Relaxed structures: amorphous B69Y31 oxide

A learned potential made each cell by melting and quenching, and DFT then relaxed it at 0 K.

A cell of the glass, with its volume free (B28O60Y12), relaxed in r2SCAN+rVV10:
100
Lattice="10.5424 0 0 0 10.5424 0 0 0 10.5424" pbc="T T T"
O 6.665 2.832 0.131
O 2.623 5.284 0.287
B 6.863 4.099 0.621
O 8.887 6.048 0.649
O 4.136 1.79 0.797
Y 0.246 5.112 1.034
O 7.359 8.916 1.174
O 0.821 7.273 1.404
O 2.779 9.748 1.541
B 3.161 5.268 1.624
O 10.305 3.15 1.669
O 7.56 4.383 1.743
O 9.332 0.882 1.833
B 10.269 1.844 1.76
O 1.127 1.238 1.945
B 4.875 1.388 1.857
O 4.172 4.466 1.875
B 8.266 5.627 1.868
Y 0.302 9.369 1.946
B 7.983 8.126 2.14
B 3.996 9.504 2.074
O 4.919 0.007 2.242
O 7.437 6.83 2.409
B 1.618 7.102 2.498
O 4.396 8.243 2.468
O 5.728 2.119 2.616
O 2.389 5.931 2.564
O 8.971 8.701 2.816
Y 7.361 0.54 2.866
O 9.295 5.383 2.958
B 1.486 1.102 3.271
O 1.541 8.016 3.49
O 5.405 6.457 3.709
B 4.643 7.636 3.673
O 2.464 1.816 3.834
B 6.845 6.452 3.83
O 0.814 0.076 3.959
Y 5.067 3.939 4.009
B 8.639 4.885 4.069
O 7.263 5.09 4.109
O 6.537 9.463 4.125
O 9.213 0.818 4.596
O 7.368 7.309 4.837
B 3.292 1.363 4.886
O 0.898 4.871 4.947
O 4.143 8.075 4.858
B 10.254 10.503 4.869
O 7.037 1.487 4.967
O 3.284 5.043 5.037
O 9.185 4.246 5.146
B 7.089 8.612 5.06
O 4.405 2.053 5.153
B 2.059 5.496 5.368
O 3.132 0.145 5.486
B 8.249 1.289 5.542
Y 2.018 8.731 5.478
B 10.425 4.424 5.737
O 10.325 9.547 5.782
Y 5.432 0.103 5.869
O 5.501 4.512 6.045
O 2.002 6.643 6.169
O 7.179 9.131 6.324
Y 4.311 6.431 6.543
O 8.567 1.324 6.838
O 0.091 4.124 7.047
B 5.921 4.553 7.316
O 3.843 8.69 7.335
O 6.207 5.858 7.742
Y 8.801 9.72 7.652
O 6.25 0.475 8.002
O 0.36 0.068 8.22
O 5.824 3.474 8.163
B 10.06 4.553 8.281
O 9.982 6.082 8.333
O 0.087 8.3 8.444
B 3.419 9.401 8.369
O 8.731 4.156 8.607
B 0.418 6.976 8.631
Y 7.643 2.303 8.719
O 3.609 5.518 8.675
O 2.234 9.32 9.045
B 0.812 9.446 8.964
O 4.157 10.456 8.961
B 5.563 10.49 9.015
Y 7.756 6.149 9.213
O 1.578 6.673 9.244
O 8.882 0.589 9.42
O 2.478 2.762 9.433
O 0.494 4.156 9.399
O 7.714 8.421 9.358
B 10.267 0.613 9.457
B 1.14 2.933 9.467
B 2.62 5.838 9.494
O 0.406 1.813 9.878
Y 4.524 3.734 10.027
O 6.097 10.007 10.17
O 0.36 9.955 10.318
B 7.113 9.088 10.37
Y 2.454 0.705 10.47
O 6.259 5.139 10.467

A cell of the glass, with its volume free (B28O60Y12), relaxed in r2SCAN+rVV10:
100
Lattice="10.3542 0 0 0 10.3542 0 0 0 10.3542" pbc="T T T"
O 4.44 3.903 0.365
B 7.598 5.974 0.558
O 3.579 8.813 0.691
O 6.365 6.442 0.808
B 7.923 9.442 0.801
O 8.553 0.33 0.928
O 2.414 2.621 0.899
B 3.393 3.526 1.123
B 7.912 1.528 1.24
O 6.579 1.629 1.15
B 9.799 3.275 1.162
Y 1.298 8.941 1.204
O 8.554 5.757 1.496
O 8.674 2.622 1.631
O 1.028 6.791 1.627
O 6.927 9.026 1.601
Y 5.198 0.063 2.121
O 0.159 4.036 2.069
O 4.134 6.317 2.156
O 0.632 0.516 2.46
O 3.239 4.102 2.458
B 3.258 5.472 2.683
B 1.042 6.416 2.901
Y 6.226 7.18 2.897
O 3.282 0.865 3.019
O 10.134 8.794 3.1
B 10.121 10.183 3.246
Y 1.563 2.614 3.253
O 2.162 5.895 3.468
O 4.734 8.652 3.494
Y 8.811 4.537 3.594
O 6.401 0.824 3.749
O 10.325 6.537 3.79
O 2.453 9.055 3.777
B 2.635 0.075 3.894
O 6.697 5.286 3.886
O 8.237 7.752 4.143
O 9.294 0.298 4.215
O 9.769 2.623 4.168
B 9.7 7.873 4.165
B 3.601 8.289 4.174
O 6.677 3.084 4.423
B 6.04 1.837 4.475
B 6.058 4.331 4.631
B 9.269 1.547 4.777
O 2.079 0.743 5.001
O 1.822 3.89 5.097
O 3.456 7.356 5.141
B 7.478 8.157 5.214
O 4.946 1.771 5.406
O 6.276 7.671 5.389
O 5.023 4.555 5.47
O 10.134 8.094 5.55
O 9.366 5.129 5.698
Y 1.223 5.971 5.849
O 8.785 1.626 6.09
O 7.987 9.127 6.116
B 2.265 0.457 6.378
Y 3.304 3.226 6.427
O 6.072 0.08 6.566
B 5.285 1.197 6.642
Y 4.908 6.526 6.598
B 9.552 8.893 6.586
O 3.073 9.756 6.733
O 10.139 10.164 6.832
B 8.803 4.817 6.882
B 7.122 9.793 7.047
B 9.52 0.995 7.065
O 1.95 1.452 7.211
O 7.594 5.428 7.241
O 3.043 5.404 7.277
O 1.705 8.022 7.487
B 2.959 8.618 7.512
O 4.833 1.849 7.708
O 9.351 3.853 7.695
O 9.283 8.262 7.891
O 0.449 6.129 8.05
O 4.014 8.024 8.135
O 9.554 1.596 8.313
B 8.751 2.827 8.399
B 0.923 7.377 8.435
O 7.465 9.726 8.358
O 2.485 3.568 8.515
B 2.641 4.917 8.54
B 7.105 5.629 8.515
O 5.773 5.869 8.626
B 8.477 8.854 8.809
O 7.535 2.817 8.916
Y 1.371 1.938 9.336
O 8.009 5.707 9.577
Y 5.578 2.371 9.695
O 2.517 5.643 9.682
O 0.772 7.797 9.719
O 2.134 10.333 9.982
O 10.15 3.341 10.208
Y 4.351 6.731 10.223
O 8.498 8.625 10.159
O 4.472 0.529 10.314
Y 0.101 5.675 10.276
B 3.429 10.025 10.336

A cell of the glass, with its volume free (B27O60Y13), relaxed in r2SCAN+rVV10:
100
Lattice="10.4311 0 0 0 10.4311 0 0 0 10.4311" pbc="T T T"
B 1.411 10.202 0.336
O 4.836 6.211 0.401
O 2.433 6.357 0.467
O 0.595 9.154 0.534
B 8.6 0.461 0.819
O 4.749 3.348 0.874
O 5.991 0.476 0.978
Y 0.832 4.775 1.077
O 1.895 0.69 1.211
B 7.499 8.556 1.199
O 8.605 1.62 1.479
O 2.544 3.311 1.627
B 2.216 7.183 1.558
O 8.493 9.641 1.551
Y 6.864 2.861 1.682
O 6.989 5.332 1.718
O 8.414 7.302 1.65
B 3.837 3.805 1.804
B 8.163 5.947 1.846
O 3.186 8.089 1.921
B 5.705 10.008 1.962
O 6.29 8.726 2.05
O 9.264 5.111 2.23
O 1.099 6.881 2.24
Y 5.331 6.534 2.661
Y 10.331 8.777 2.654
O 4.09 4.678 2.804
O 0.267 3.48 2.979
B 9.464 3.962 3.046
O 4.783 10.327 2.954
Y 1.578 1.639 3.101
B 2.941 8.585 3.251
B 4.673 1.203 3.436
O 5.696 2.092 3.361
O 10.159 0.469 3.601
O 1.932 9.383 3.551
O 8.374 3.431 3.715
O 3.516 1.677 3.994
O 3.752 7.809 4.112
O 6.214 5.074 4.302
O 7.249 7.1 4.38
O 9.538 7.787 4.465
B 8.211 2.639 4.848
B 8.234 8 4.75
B 9.912 0.657 4.906
Y 4.613 3.626 4.929
B 7.118 5.807 4.937
B 3.183 6.858 4.975
O 3.935 5.795 5.328
O 9.154 1.788 5.363
O 7.019 2.72 5.494
O 1.935 6.964 5.49
O 7.919 9.134 5.464
O 2.311 3.446 5.928
O 10.415 10.373 5.926
O 7.901 5.401 5.986
Y 0.374 8.15 6.349
O 5.158 1.76 6.5
B 6.521 1.948 6.552
O 6.052 8.409 6.685
B 7.286 8.971 6.695
B 2.063 2.62 6.957
Y 2.741 5.468 7.182
B 8.283 5.824 7.247
O 4.667 3.916 7.253
B 5.409 7.434 7.421
O 0.795 2.375 7.525
O 8.978 6.975 7.456
O 4.003 7.637 7.506
O 2.365 9.303 7.464
O 7.277 1.527 7.563
B 4.508 2.5 7.637
O 3.074 2.108 7.747
Y 9.384 0.956 7.752
O 7.893 9.459 7.799
O 5.985 6.382 7.932
B 3.665 8.936 7.899
O 0.623 4.716 8.012
O 1.156 6.945 8.159
O 8.024 4.903 8.282
O 0.18 9.496 8.258
B 1.496 9.774 8.403
B 0.422 3.381 8.596
B 0.454 5.922 8.718
O 4.445 9.685 8.65
O 9.44 3.034 8.811
O 5.046 2.224 8.95
B 8.348 3.811 9.069
Y 6.34 0.111 9.221
Y 5.678 4.625 9.188
O 3.452 5.084 9.276
O 1.925 0.072 9.481
Y 9.212 8.217 9.496
O 1.157 3.262 9.818
O 8.687 0.304 9.88
O 10.189 6.01 9.896
O 7.449 3.496 10.023
Y 3.057 2.129 10.096
B 3.637 5.951 10.315
O 7.21 8.481 10.271

A cell of the glass, with its volume free (B28O60Y12), relaxed in r2SCAN+rVV10:
100
Lattice="10.4557 0 0 0 10.4557 0 0 0 10.4557" pbc="T T T"
Y 10.405 0.77 0.15
B 5.014 2.246 0.081
O 8.331 10.322 0.106
B 5.514 9.246 0.334
O 6.393 2.454 0.414
Y 3.066 5.331 0.51
O 4.154 9.226 0.482
O 9.734 5.923 0.766
B 2.985 1.203 0.888
O 4.346 1.4 0.899
B 3.244 8.274 0.98
O 6.309 8.557 1.205
O 6.195 5.244 1.333
B 6.726 2.195 1.75
B 0.16 6.324 1.713
O 2.081 8.929 1.672
O 3.7 3.819 1.868
O 1.41 5.913 1.884
O 3.737 7.249 1.927
O 2.468 0.815 2.168
Y 8.049 9.546 2.155
O 10.037 0.305 2.255
O 6.942 1.003 2.336
B 6.21 4.553 2.496
B 2.166 9.972 2.566
O 6.703 3.236 2.651
O 10.178 7.232 2.726
Y 5.684 7.245 2.959
O 7.877 7.508 3.038
B 3.585 3.737 3.171
B 8.948 6.771 3.269
Y 2.095 7.327 3.536
B 9.971 0.51 3.615
O 5.744 5.128 3.642
O 2.86 4.748 3.89
O 1.986 9.691 3.877
O 4.13 2.793 4.009
O 8.985 5.583 3.952
O 5.756 9.26 4.049
O 9.075 10.083 4.232
O 0.139 1.5 4.302
Y 6.15 1.477 4.414
Y 2.38 1.443 4.793
B 1.798 4.686 4.815
O 4.124 6.903 4.787
O 4.297 0.384 4.959
B 4.847 9.589 4.988
O 1.32 5.928 5.132
B 8.574 5.537 5.283
O 1.428 3.538 5.411
O 6.665 3.295 5.476
Y 4.775 4.571 5.596
O 7.7 6.542 5.715
B 8.801 10.047 5.717
O 8.023 0.869 5.944
B 4.421 7.457 5.994
O 8.023 8.904 6.025
O 9.158 4.614 6.088
O 4.49 8.82 6.101
B 8.49 7.634 6.186
Y 9.804 2.493 6.277
O 10.054 10.223 6.462
O 4.021 2.472 6.635
O 9.718 7.331 6.638
O 1.94 9.603 6.699
B 0.868 0.025 6.786
B 6.886 3.47 6.821
O 5.911 1.005 6.892
B 4.591 1.281 7.044
O 1.235 1.365 6.969
O 4.69 6.658 7.072
Y 0.487 5.703 7.159
B 7.321 1.125 7.266
O 6.156 4.435 7.423
O 7.683 2.589 7.549
O 3.078 4.991 7.498
B 3.052 9.7 7.539
O 3.722 0.443 7.748
B 4.075 5.799 8.009
O 0.283 3.607 8.074
O 7.808 0.368 8.337
Y 2.585 2.744 8.358
O 3.238 8.694 8.443
O 1.128 7.441 8.567
B 2.336 7.944 9.098
B 0.103 8.316 9.145
O 0.442 9.595 9.248
O 4.547 5.763 9.277
O 8.317 5.645 9.356
O 4.537 3.006 9.541
B 0.34 3.603 9.495
Y 6.483 4.581 9.627
B 7.396 10.364 9.557
O 9.47 7.711 9.692
O 6.069 10.01 9.769
O 1.526 4.223 9.895
B 9.138 6.41 10.066
O 9.991 2.824 10.218
O 2.175 1.408 10.292
O 2.587 7.5 10.349

A cell of the glass, with its volume free (B28O60Y12), relaxed in r2SCAN+rVV10:
100
Lattice="10.3589 0 0 0 10.3589 0 0 0 10.3589" pbc="T T T"
O 5.246 6.581 0.21
Y 7.439 7.594 0.172
O 7.02 4.43 0.361
B 0.146 6.983 0.394
O 6.76 2.096 0.832
O 2.537 5.045 0.79
O 1.301 7.745 0.778
Y 0.687 1.999 0.948
O 10.267 10.297 0.945
Y 3.411 7.901 1.134
O 7.937 9.639 1.122
B 7.074 3.337 1.183
B 3.271 3.984 1.343
O 9.526 6.583 1.439
O 2.703 2.739 1.521
B 9.212 9.745 1.578
O 9.576 3.349 1.695
O 4.585 4.067 1.671
Y 4.737 1.794 1.807
O 4.837 9.859 2.2
O 6.795 7.413 2.291
O 7.387 3.777 2.492
B 8.774 4.077 2.463
Y 5.752 5.616 2.806
B 9.637 6.29 2.771
O 3.706 6.49 2.94
O 9.343 9.191 2.89
B 3.794 9.948 3.087
O 1.005 1.616 3.246
Y 6.98 9.356 3.237
O 9.141 5.116 3.273
O 3.06 8.873 3.348
O 3.334 0.85 3.454
O 7.871 1.139 3.452
B 10.325 8.486 3.575
B 2.265 1.742 3.687
O 10.208 7.129 3.673
O 5.65 2.069 3.883
B 2.822 6.287 3.986
B 6.97 1.933 4.092
O 2.328 5.01 4.134
O 0.92 9.121 4.257
O 2.785 2.765 4.46
B 2.267 8.625 4.589
B 1.898 3.874 4.713
Y 9.744 1.751 4.84
O 6.093 5.477 4.894
O 2.405 7.239 4.871
O 5.355 9.989 4.882
O 7.569 2.62 5.203
O 0.785 3.62 5.415
O 6.875 8.338 5.517
O 9.033 10.238 5.585
O 2.65 9.523 5.734
B 6.919 5.32 5.919
B 5.912 9.264 5.853
O 1.434 1.156 6.07
Y 4.139 1.253 6.059
B 6.793 2.906 6.346
O 7.895 6.241 6.3
B 1.545 10.179 6.262
B 9.573 9.365 6.408
B 7.617 7.626 6.555
O 6.847 4.197 6.757
O 8.983 8.183 6.783
O 6.136 1.921 7.02
O 0.511 9.534 6.974
O 3.638 3.348 7.222
O 5.554 9.556 7.17
O 9.321 2.081 7.338
Y 1.442 2.854 7.59
O 9.936 4.273 7.694
O 2.596 5.366 7.695
B 3.736 4.532 7.853
Y 9.791 6.4 7.946
O 6.901 7.73 7.857
B 9.064 3.323 7.957
O 3.099 0.721 8.101
O 1.456 7.431 8.078
B 6.149 8.809 8.195
B 2.502 6.648 8.252
B 9.534 1.071 8.369
O 8.598 0.194 8.668
O 4.71 4.968 8.755
O 0.396 1.225 8.98
O 8.093 3.305 8.95
O 3.534 7.029 9.119
Y 6.609 1.105 9.17
O 8.056 5.746 9.156
B 3.511 0.501 9.397
Y 0.862 9.314 9.394
B 4.57 6.138 9.489
O 6.083 9.235 9.465
B 7.717 4.541 9.552
O 1.355 3.536 9.737
O 9.673 7.764 9.779
O 4.546 1.238 9.948
O 0.529 5.725 10.017
O 2.848 9.934 10.227
B 1.452 4.767 10.301
